Relaxed structures from a DFT study of one added water molecule (whole or as two hydroxyls) in amorphous In-Ga oxide (In:Ga = 3:1)

They can include metastable forms and reference structures, such as a clean host or a free molecule. Learned potentials proposed many of the starting structures, and made any amorphous part.

A periodic cell (Ga18H2In54O109), relaxed in r2SCAN:
183
Lattice="13.2629 0 0 0 13.2629 0 0 0 13.2629" pbc="T T T"
Ga 2.108 3.362 0.008
O 4.323 10.114 0.143
O 1.489 1.384 0.195
O 9.063 1.151 0.278
O 5.027 7.506 0.447
Ga 7.29 1.508 0.549
O 10.598 8.751 0.494
O 4.051 12.749 0.807
O 0.635 4.166 0.951
O 7.674 9.043 0.982
O 12.311 11.701 0.988
O 9.441 11.345 1.096
In 7.331 4.786 1.15
In 11.988 5.059 1.19
O 1.026 9.262 1.171
In 2.57 10.816 1.162
In 10.324 2.274 1.457
In 3.978 6.063 1.493
In 9.104 7.562 1.533
In 5.556 9.205 1.621
O 6.336 11.402 1.642
O 1.974 6.66 1.657
O 2.881 2.955 1.758
O 5.448 4.675 1.911
In 11.157 10.188 1.957
O 10.536 6.174 2.122
O 6.558 1.376 2.241
O 8.635 3.539 2.269
O 1.516 12.278 2.297
In 1.685 1.295 2.366
O 11.6 3.454 2.431
In 8.088 10.686 2.626
In 5.251 12.978 2.575
In 1.398 4.65 2.829
O 7.838 6.312 2.773
In 0.57 7.87 2.766
In 4.579 3.073 2.925
Ga 12.993 12.286 2.974
O 13.001 0.862 3.051
O 4.583 7.614 3.112
O 9.594 9.182 3.073
O 3.519 10.322 3.059
O 9.935 1.367 3.34
O 3.494 0.668 3.389
O 11.258 11.78 3.394
O 13.184 6.012 3.536
O 12.434 9.245 3.516
O 3.341 4.833 3.639
In 9.575 5.099 3.602
O 6.594 9.356 3.567
In 7.879 2.206 3.896
In 6.491 7.197 4.043
O 0.955 3.04 4.077
Ga 3.487 8.729 4.139
In 2.708 12.047 4.109
O 8.412 12.069 4.141
Ga 10.011 12.935 4.098
In 12.101 2.364 4.235
O 1.671 8.546 4.415
O 5.748 2.555 4.518
O 5.543 12.1 4.459
O 0.567 11.665 4.684
In 10.745 8.839 4.789
O 11.04 4.153 4.907
O 8.335 4.013 5.038
O 10.083 6.785 5.039
Ga 5.886 10.356 4.978
O 5.767 5.469 5.117
Ga 0.321 9.849 5.204
Ga 3.927 5.338 5.288
In 12.204 5.853 5.511
O 10.924 0.208 5.634
O 4.437 9.393 5.585
O 8.276 1.157 5.662
O 3.477 7.009 5.875
In 7.057 12.764 5.944
O 6.995 7.705 6.001
O 12.623 7.865 6.019
O 11.92 10.364 6.027
O 2.726 1.498 6.062
In 1.42 3.155 6.142
O 2.974 11.873 6.088
Ga 6.977 4.611 6.177
In 4.752 2.058 6.287
O 12.63 2.434 6.319
O 9.518 9.276 6.45
O 6.909 10.701 6.446
O 3.595 4.006 6.529
O 0.898 5.281 6.526
In 1.47 7.437 6.52
In 9.922 3.979 6.67
In 12.336 12.321 6.702
In 8.896 7.236 6.76
O 1.356 9.537 6.817
Ga 9.664 0.655 7.022
In 5.16 7.806 7.015
Ga 2.423 0.055 7.064
O 5.49 0.328 7.061
O 6.287 3.33 7.325
O 8.295 5.258 7.372
O 11.205 5.444 7.39
Ga 8.507 10.525 7.442
O 8.676 12.397 7.434
In 3.077 10.417 7.569
O 0.654 0.114 7.695
O 9.425 2.371 7.863
In 11.646 9.315 7.851
O 11.171 0.24 8.234
O 5.495 6.12 8.178
In 12.577 1.911 8.319
O 1.175 3.08 8.321
O 4.699 9.381 8.298
In 4.596 4.211 8.462
Ga 1.249 5.091 8.495
O 1.923 6.895 8.488
O 10.1 7.626 8.473
O 12.547 11.146 8.61
O 3.07 12.439 8.589
O 7.561 9.19 8.749
O 4.086 2.084 8.804
O 9.913 10.351 8.936
In 7.677 2.955 8.963
Ga 11.595 6.372 8.963
In 4.962 0.105 9.09
H 8.537 5.72 9.057
O 12.587 7.98 9.124
O 6.43 11.848 9.324
O 12.943 5.1 9.417
Ga 6.046 10.06 9.419
In 0.996 12.161 9.514
Ga 9.127 8.717 9.62
O 1.979 10.214 9.585
O 2.861 4.597 9.662
O 6.686 1.34 9.903
O 8.361 6.133 9.93
In 10.973 12.006 9.872
In 2.411 2.511 10.018
In 1.242 8.201 10.004
O 6.074 4.068 10.087
In 6.294 6.209 10.108
O 12.114 2.182 10.316
O 1.7 0.643 10.627
O 8.938 3.394 10.618
In 7.632 12.906 10.746
O 11.103 6.192 10.82
O 9.654 0.12 10.942
O 4.433 6.591 10.918
O 5.156 9.663 10.963
O 12.786 12.523 11.043
In 3.27 10.516 11.246
O 4.328 12.418 11.182
Ga 2.985 5.577 11.267
O 1.311 6.371 11.317
O 9.485 8.49 11.348
In 10.336 2.124 11.403
In 5.718 2.499 11.507
In 12.878 4.918 11.499
O 6.722 7.711 11.527
O 1.062 3.335 11.625
In 9.41 5.201 11.595
O 13.231 8.987 11.715
O 3.698 2.272 11.845
O 2.784 8.507 11.775
In 0.05 1.296 11.863
O 10.785 11.01 11.874
O 7.477 11.217 11.93
In 11.43 7.96 11.988
Ga 4.792 8.101 11.97
H 7.255 7.302 12.235
In 3.017 0.297 12.419
O 6.446 0.538 12.481
In 13.046 10.932 12.46
O 1.854 11.522 12.507
O 11.017 4.046 12.609
In 8.926 9.978 12.721
In 5.655 11.768 12.88
O 11.538 1.239 13.021
O 3.223 4.885 12.956
O 6.93 3.175 13.07
O 12.632 6.557 13.121
In 1.296 7.649 13.07
In 10.459 12.695 13.14
O 8.406 6.074 13.182

A periodic cell (Ga18H2In54O109), relaxed in HSE06:
183
Lattice="13.2629 0 0 0 13.2629 0 0 0 13.2629" pbc="T T T"
Ga 2.073 3.365 0.055
O 1.492 1.374 0.19
O 4.294 10.16 0.153
O 9.072 1.144 0.279
O 5.006 7.555 0.429
O 10.593 8.757 0.486
Ga 7.299 1.49 0.553
O 4.039 12.806 0.82
O 12.252 11.684 0.867
O 0.644 4.184 1.006
O 7.684 9.037 0.962
In 7.356 4.779 1.137
O 9.433 11.347 1.07
In 11.972 5.027 1.166
O 1.012 9.23 1.168
In 2.524 10.787 1.167
In 10.295 2.239 1.49
In 3.978 6.108 1.465
In 9.117 7.568 1.523
In 5.569 9.23 1.59
O 6.32 11.397 1.639
O 1.98 6.674 1.661
O 2.887 2.892 1.795
O 5.458 4.729 1.868
In 11.179 10.219 1.928
O 10.513 6.131 2.088
In 1.768 1.165 2.311
O 6.606 1.324 2.25
O 8.632 3.539 2.276
O 1.457 12.19 2.346
O 11.616 3.406 2.394
In 8.094 10.688 2.592
In 5.247 12.98 2.587
O 7.851 6.324 2.769
In 0.573 7.895 2.783
In 4.58 3.183 2.915
In 1.398 4.697 2.859
O 9.617 9.206 3.037
O 3.513 10.302 3.041
O 4.598 7.606 3.096
O 13.143 0.881 3.202
Ga 13.031 12.311 3.187
O 3.461 0.533 3.428
O 9.924 1.354 3.353
O 11.283 11.826 3.351
O 13.182 6.055 3.536
O 6.612 9.344 3.533
O 12.426 9.267 3.519
O 3.351 4.866 3.636
In 9.564 5.12 3.607
In 7.875 2.201 3.892
In 6.49 7.197 4.027
Ga 3.504 8.715 4.122
In 2.714 11.954 4.143
O 8.441 12.014 4.134
Ga 10.001 12.931 4.107
In 12.173 2.449 4.234
O 0.921 3.205 4.186
O 1.695 8.55 4.411
O 5.579 12.08 4.445
O 5.711 2.545 4.473
In 10.722 8.891 4.769
O 0.578 11.619 4.799
O 11.049 4.199 4.89
O 8.345 4.004 5.03
O 10.116 6.831 5.024
Ga 5.919 10.337 4.953
O 5.783 5.456 5.099
Ga 3.947 5.339 5.296
Ga 0.308 9.761 5.268
In 12.222 5.896 5.498
O 4.483 9.359 5.543
O 8.268 1.118 5.623
O 10.907 0.138 5.658
O 3.493 6.996 5.901
In 7.041 12.755 5.942
O 6.998 7.679 5.987
O 12.715 7.888 5.983
O 2.718 1.525 6.096
O 11.907 10.34 6.058
O 3.005 11.865 6.117
In 1.407 3.174 6.202
Ga 6.999 4.62 6.175
In 4.746 2.077 6.263
O 12.591 2.454 6.348
O 9.492 9.286 6.424
O 6.912 10.702 6.432
O 3.615 4.01 6.532
O 0.902 5.299 6.581
In 1.511 7.42 6.57
In 9.952 3.997 6.66
In 8.915 7.252 6.734
In 12.33 12.3 6.729
O 1.407 9.508 6.845
O 5.496 0.365 7.045
Ga 9.652 0.646 7.014
In 5.176 7.812 7.008
Ga 2.419 0.056 7.055
O 6.3 3.344 7.319
O 8.327 5.286 7.334
O 11.214 5.482 7.366
Ga 8.501 10.534 7.43
O 8.647 12.407 7.443
In 3.072 10.435 7.619
O 0.651 0.106 7.692
O 9.399 2.385 7.812
In 11.635 9.338 7.886
O 11.159 0.243 8.237
O 5.479 6.126 8.188
In 12.576 1.892 8.324
O 4.713 9.398 8.264
O 1.161 3.076 8.355
In 4.6 4.204 8.463
Ga 1.243 5.1 8.531
O 1.93 6.897 8.539
O 10.095 7.654 8.461
O 12.55 11.16 8.616
O 3.066 12.464 8.595
O 4.083 2.094 8.811
O 7.565 9.241 8.76
O 9.927 10.365 8.91
In 7.677 2.93 8.961
H 8.522 5.713 9.022
Ga 11.594 6.393 8.953
In 4.963 0.129 9.065
O 12.605 7.984 9.086
O 6.391 11.865 9.343
O 12.925 5.109 9.425
Ga 6.03 10.074 9.422
In 0.999 12.176 9.516
Ga 9.131 8.748 9.611
O 1.975 10.234 9.619
O 2.86 4.583 9.67
O 6.683 1.337 9.908
O 8.347 6.095 9.904
In 10.957 12.03 9.863
In 2.417 2.509 10.033
In 1.236 8.207 10.022
O 6.08 4.049 10.079
In 6.288 6.18 10.102
O 12.112 2.161 10.309
O 1.689 0.652 10.637
O 8.948 3.379 10.61
O 11.086 6.222 10.803
In 7.614 12.899 10.758
O 9.624 0.139 10.912
O 5.116 9.626 10.936
O 4.435 6.534 10.95
O 12.782 12.525 11.021
O 4.31 12.397 11.204
Ga 2.969 5.547 11.286
O 1.305 6.356 11.331
O 9.478 8.514 11.336
In 3.261 10.506 11.291
In 10.34 2.114 11.394
In 5.729 2.494 11.51
In 12.866 4.922 11.49
O 6.71 7.681 11.5
In 9.416 5.195 11.561
O 1.052 3.337 11.655
O 13.201 8.97 11.705
O 3.72 2.251 11.818
O 2.762 8.49 11.778
O 10.731 11.031 11.812
In 0.043 1.299 11.861
Ga 4.78 8.074 11.937
O 7.434 11.213 11.933
In 11.406 7.948 12.004
H 7.25 7.293 12.208
In 3.022 0.3 12.403
In 13.029 10.924 12.4
O 6.452 0.538 12.479
O 1.832 11.51 12.524
O 11.047 4.068 12.56
In 8.912 9.996 12.704
In 5.63 11.801 12.897
O 11.53 1.241 12.998
O 3.204 4.863 12.981
O 6.915 3.157 13.089
O 12.617 6.539 13.114
In 1.272 7.629 13.074
In 10.485 12.681 13.126
O 8.417 6.049 13.158

A periodic cell (Ga18H2In54O109), relaxed in r2SCAN:
183
Lattice="13.2629 0 0 0 13.2629 0 0 0 13.2629" pbc="T T T"
O 8.754 5.961 0.094
O 1.492 1.383 0.178
O 4.335 9.946 0.163
O 5.135 7.441 0.362
O 9.046 0.953 0.512
O 10.65 8.758 0.498
Ga 7.282 1.362 0.557
O 4.05 12.617 0.766
O 0.697 4.243 0.863
In 7.39 4.725 1.046
O 7.717 9.002 0.982
O 12.317 11.726 0.982
In 11.956 5.045 1.119
O 0.961 9.289 1.138
In 2.566 10.787 1.124
O 9.472 11.316 1.121
In 10.324 2.245 1.46
In 9.191 7.537 1.543
In 3.998 6.073 1.603
O 2.02 6.737 1.567
In 5.659 9.172 1.641
O 6.362 11.342 1.606
O 2.925 2.943 1.695
O 5.498 4.655 1.848
In 11.191 10.176 1.972
O 6.454 1.341 2.22
O 10.684 6.225 2.244
O 11.681 3.415 2.34
O 8.661 3.502 2.256
O 1.519 12.263 2.27
In 1.696 1.303 2.353
In 8.133 10.675 2.646
In 5.231 12.863 2.569
In 4.683 2.985 2.777
In 1.408 4.624 2.773
O 7.864 6.303 2.755
In 0.581 7.865 2.756
O 13.021 0.848 3.037
O 3.544 10.353 3.03
Ga 12.999 12.276 2.955
O 4.65 7.661 3.062
O 9.623 9.168 3.097
O 3.514 0.634 3.352
O 10.026 1.397 3.397
O 11.27 11.779 3.394
O 3.371 4.899 3.514
O 0.012 5.993 3.525
O 12.44 9.235 3.512
In 9.567 5.112 3.583
O 6.658 9.346 3.607
In 7.908 2.188 3.875
O 1.005 3.006 4.014
In 6.567 7.196 4.062
Ga 3.522 8.767 4.106
In 2.653 12.03 4.094
O 8.432 12.094 4.127
Ga 10.042 12.939 4.109
In 12.105 2.357 4.194
O 1.719 8.552 4.359
O 5.78 2.603 4.461
O 5.611 12.047 4.459
O 0.551 11.626 4.677
In 10.748 8.794 4.827
O 11.05 4.141 4.859
O 8.347 3.995 4.992
Ga 5.942 10.316 5.038
O 5.779 5.474 5.077
O 10.026 6.763 5.07
Ga 3.941 5.322 5.198
Ga 0.286 9.794 5.204
In 12.223 5.824 5.454
O 8.282 1.162 5.646
O 4.453 9.377 5.591
O 10.923 0.165 5.668
O 3.486 6.976 5.835
O 12.679 7.826 5.861
In 7.099 12.743 5.939
O 2.717 1.462 6.013
O 6.958 7.711 6.039
In 1.442 3.143 6.096
Ga 6.962 4.546 6.111
O 11.909 10.313 6.066
O 2.997 11.881 6.061
In 4.749 1.999 6.152
O 12.67 2.426 6.266
O 3.59 3.962 6.403
O 0.911 5.258 6.497
In 1.478 7.41 6.462
O 9.522 9.241 6.52
O 6.945 10.684 6.511
In 9.905 3.999 6.633
In 12.334 12.279 6.71
In 8.843 7.18 6.797
O 1.379 9.502 6.771
O 5.481 0.301 6.995
Ga 9.672 0.659 7.039
In 5.118 7.752 7.044
Ga 2.44 0.047 7.063
O 6.25 3.265 7.246
O 11.223 5.433 7.335
O 8.226 5.182 7.354
In 3.077 10.402 7.506
O 8.639 12.445 7.469
Ga 8.522 10.524 7.561
O 0.665 0.109 7.672
O 9.444 2.386 7.839
In 11.415 9.386 7.948
O 11.19 0.272 8.243
O 5.389 6.059 8.203
In 12.602 1.918 8.27
O 1.203 3.095 8.297
O 4.646 9.346 8.33
In 4.559 4.117 8.356
Ga 1.245 5.093 8.457
O 1.899 6.904 8.457
O 9.999 7.55 8.518
O 12.527 11.159 8.628
O 3.085 12.41 8.58
O 4.036 2.034 8.758
O 7.514 9.111 8.811
In 7.678 3 8.886
Ga 11.561 6.368 8.906
O 9.851 10.468 8.947
In 4.987 0.102 9.022
O 12.527 7.989 8.994
O 6.396 11.803 9.314
O 12.945 5.133 9.39
Ga 6.019 10.017 9.414
O 1.928 10.216 9.505
In 0.956 12.188 9.492
O 2.897 4.62 9.638
O 6.725 1.309 9.839
Ga 8.786 8.166 9.77
In 1.138 8.23 9.916
In 10.94 12.045 9.879
In 2.422 2.518 10.019
O 6.009 3.959 10.015
In 6.13 6.055 10.168
O 12.167 2.221 10.273
O 8.056 6.522 10.309
O 8.924 3.482 10.548
O 1.709 0.642 10.619
O 11.054 6.223 10.749
In 7.657 12.858 10.691
O 9.638 0.197 10.948
O 4.386 6.846 10.914
O 5.213 9.624 11.033
O 12.78 12.554 11.049
In 3.24 10.604 11.072
Ga 2.998 5.658 11.196
O 4.337 12.396 11.164
In 10.367 2.212 11.298
O 1.321 6.418 11.284
O 9.495 8.59 11.352
In 5.78 2.396 11.477
In 12.868 4.91 11.453
In 9.342 5.288 11.524
O 1.104 3.349 11.594
O 13.168 9 11.644
O 3.742 2.234 11.843
O 2.63 8.664 11.77
In 0.046 1.311 11.857
O 10.791 11.063 11.889
O 7.489 11.175 11.895
In 11.381 7.963 11.952
Ga 4.436 8.309 12.13
In 3.014 0.276 12.416
O 6.454 0.442 12.444
In 13.033 10.939 12.448
O 11.066 4.068 12.496
O 6.124 5.499 12.478
O 1.865 11.51 12.466
H 5.268 5.02 12.589
In 8.966 10.011 12.744
In 5.662 11.674 12.829
O 3.358 4.892 12.852
H 5.857 6.402 12.928
O 11.486 1.299 12.969
In 1.192 7.672 13.038
O 7.014 3.015 13.055
O 12.592 6.545 13.051
Ga 2.17 3.387 13.215
In 10.476 12.714 13.165

A periodic cell (Ga18H2In54O109), relaxed in HSE06:
183
Lattice="13.2629 0 0 0 13.2629 0 0 0 13.2629" pbc="T T T"
O 8.739 5.941 0.08
O 1.498 1.38 0.165
O 4.336 9.96 0.153
O 5.125 7.456 0.35
O 9.054 0.948 0.52
O 10.64 8.753 0.493
Ga 7.287 1.352 0.57
O 4.043 12.637 0.77
O 0.704 4.245 0.905
O 12.293 11.705 0.943
In 7.395 4.713 1.046
O 7.726 8.993 0.965
In 11.952 5.021 1.099
O 0.981 9.259 1.148
In 2.558 10.775 1.115
O 9.466 11.307 1.102
In 10.306 2.224 1.491
In 9.192 7.529 1.531
In 3.997 6.106 1.591
O 2.022 6.73 1.569
In 5.676 9.177 1.611
O 6.351 11.338 1.608
O 2.93 2.895 1.714
O 5.498 4.695 1.839
In 11.191 10.179 1.959
O 6.485 1.31 2.237
O 10.66 6.181 2.206
In 1.738 1.226 2.315
O 11.684 3.391 2.315
O 8.652 3.494 2.265
O 1.492 12.221 2.26
In 8.136 10.674 2.626
In 5.227 12.867 2.578
In 4.662 3.075 2.796
In 1.402 4.641 2.801
O 7.878 6.309 2.764
In 0.593 7.876 2.771
O 4.66 7.663 3.047
O 3.539 10.352 3.012
Ga 13.014 12.273 3.014
O 13.102 0.847 3.108
O 9.631 9.176 3.08
O 3.48 0.544 3.373
O 10.057 1.398 3.419
O 11.277 11.797 3.365
O 3.377 4.9 3.521
O 0.015 6.016 3.528
O 12.43 9.23 3.506
In 9.569 5.12 3.589
O 6.669 9.336 3.578
In 7.893 2.193 3.874
In 6.563 7.198 4.048
O 0.98 3.083 4.074
Ga 3.537 8.777 4.082
In 2.636 11.975 4.094
O 8.452 12.065 4.111
Ga 10.041 12.937 4.113
In 12.144 2.395 4.186
O 5.745 2.595 4.441
O 1.745 8.55 4.354
O 5.639 12.032 4.446
O 0.563 11.574 4.68
In 10.745 8.83 4.813
O 11.059 4.168 4.858
O 8.351 3.993 4.986
Ga 5.967 10.303 5.018
O 5.788 5.472 5.068
O 10.066 6.796 5.06
Ga 3.954 5.32 5.21
Ga 0.294 9.748 5.234
In 12.235 5.851 5.452
O 8.274 1.136 5.601
O 4.488 9.35 5.554
O 10.901 0.107 5.692
O 12.748 7.834 5.844
O 3.497 6.956 5.871
In 7.09 12.738 5.924
O 6.965 7.698 6.022
O 2.72 1.487 6.051
In 1.428 3.15 6.129
Ga 6.981 4.568 6.114
O 11.924 10.298 6.091
O 2.997 11.871 6.061
In 4.746 2.021 6.155
O 12.654 2.421 6.279
O 3.607 3.966 6.416
O 0.915 5.261 6.527
In 1.508 7.4 6.492
O 9.531 9.256 6.51
O 6.96 10.683 6.492
In 9.917 4.023 6.628
In 12.308 12.264 6.747
In 8.863 7.208 6.768
O 1.422 9.483 6.778
Ga 2.43 0.039 7.044
O 5.492 0.332 6.983
Ga 9.656 0.658 7.032
In 5.135 7.753 7.033
O 6.267 3.29 7.251
O 8.256 5.228 7.312
O 11.232 5.457 7.327
In 3.078 10.416 7.526
O 8.607 12.463 7.464
Ga 8.525 10.541 7.552
O 0.657 0.089 7.663
O 9.408 2.401 7.795
In 11.402 9.404 7.971
O 11.175 0.284 8.248
O 5.388 6.068 8.213
In 12.606 1.9 8.268
O 1.189 3.093 8.32
O 4.665 9.363 8.287
In 4.567 4.123 8.363
Ga 1.232 5.096 8.476
O 1.876 6.909 8.491
O 9.982 7.566 8.511
O 12.524 11.173 8.644
O 3.086 12.426 8.57
O 4.047 2.049 8.773
O 7.523 9.143 8.829
In 7.674 2.968 8.896
Ga 11.551 6.388 8.905
O 9.863 10.514 8.917
In 4.988 0.118 8.996
O 12.517 8.007 8.991
O 6.369 11.82 9.332
O 12.929 5.148 9.401
Ga 6.01 10.029 9.408
O 1.927 10.229 9.526
In 0.96 12.196 9.492
O 2.895 4.615 9.64
Ga 8.771 8.154 9.774
O 6.717 1.306 9.853
In 1.121 8.24 9.928
In 10.933 12.07 9.884
In 2.429 2.519 10.028
O 6.023 3.954 10.016
In 6.123 6.042 10.169
O 12.166 2.197 10.264
O 8.037 6.527 10.334
O 8.939 3.476 10.541
O 1.703 0.65 10.617
O 11.03 6.244 10.743
In 7.639 12.854 10.709
O 9.611 0.213 10.924
O 4.385 6.816 10.928
O 5.178 9.6 10.998
O 12.787 12.555 11.04
In 3.231 10.596 11.101
Ga 2.986 5.643 11.204
O 4.322 12.377 11.185
In 10.376 2.204 11.289
O 1.319 6.418 11.296
O 9.507 8.62 11.331
In 12.867 4.92 11.447
In 5.783 2.391 11.484
In 9.345 5.281 11.515
O 1.097 3.353 11.609
O 13.15 8.998 11.654
O 3.757 2.213 11.821
O 2.62 8.654 11.779
In 0.045 1.312 11.851
O 10.768 11.094 11.87
O 7.461 11.173 11.903
In 11.371 7.958 11.96
Ga 4.427 8.299 12.112
In 3.018 0.277 12.405
In 13.021 10.946 12.424
O 6.462 0.442 12.451
O 11.088 4.077 12.466
O 6.104 5.488 12.487
O 1.852 11.5 12.473
H 5.248 5.019 12.605
In 8.957 10.018 12.729
In 5.647 11.695 12.845
O 3.346 4.873 12.857
H 5.855 6.387 12.918
O 11.48 1.294 12.952
O 12.588 6.532 13.043
In 1.181 7.662 13.045
O 6.997 3.003 13.072
Ga 2.146 3.391 13.242
In 10.487 12.709 13.176
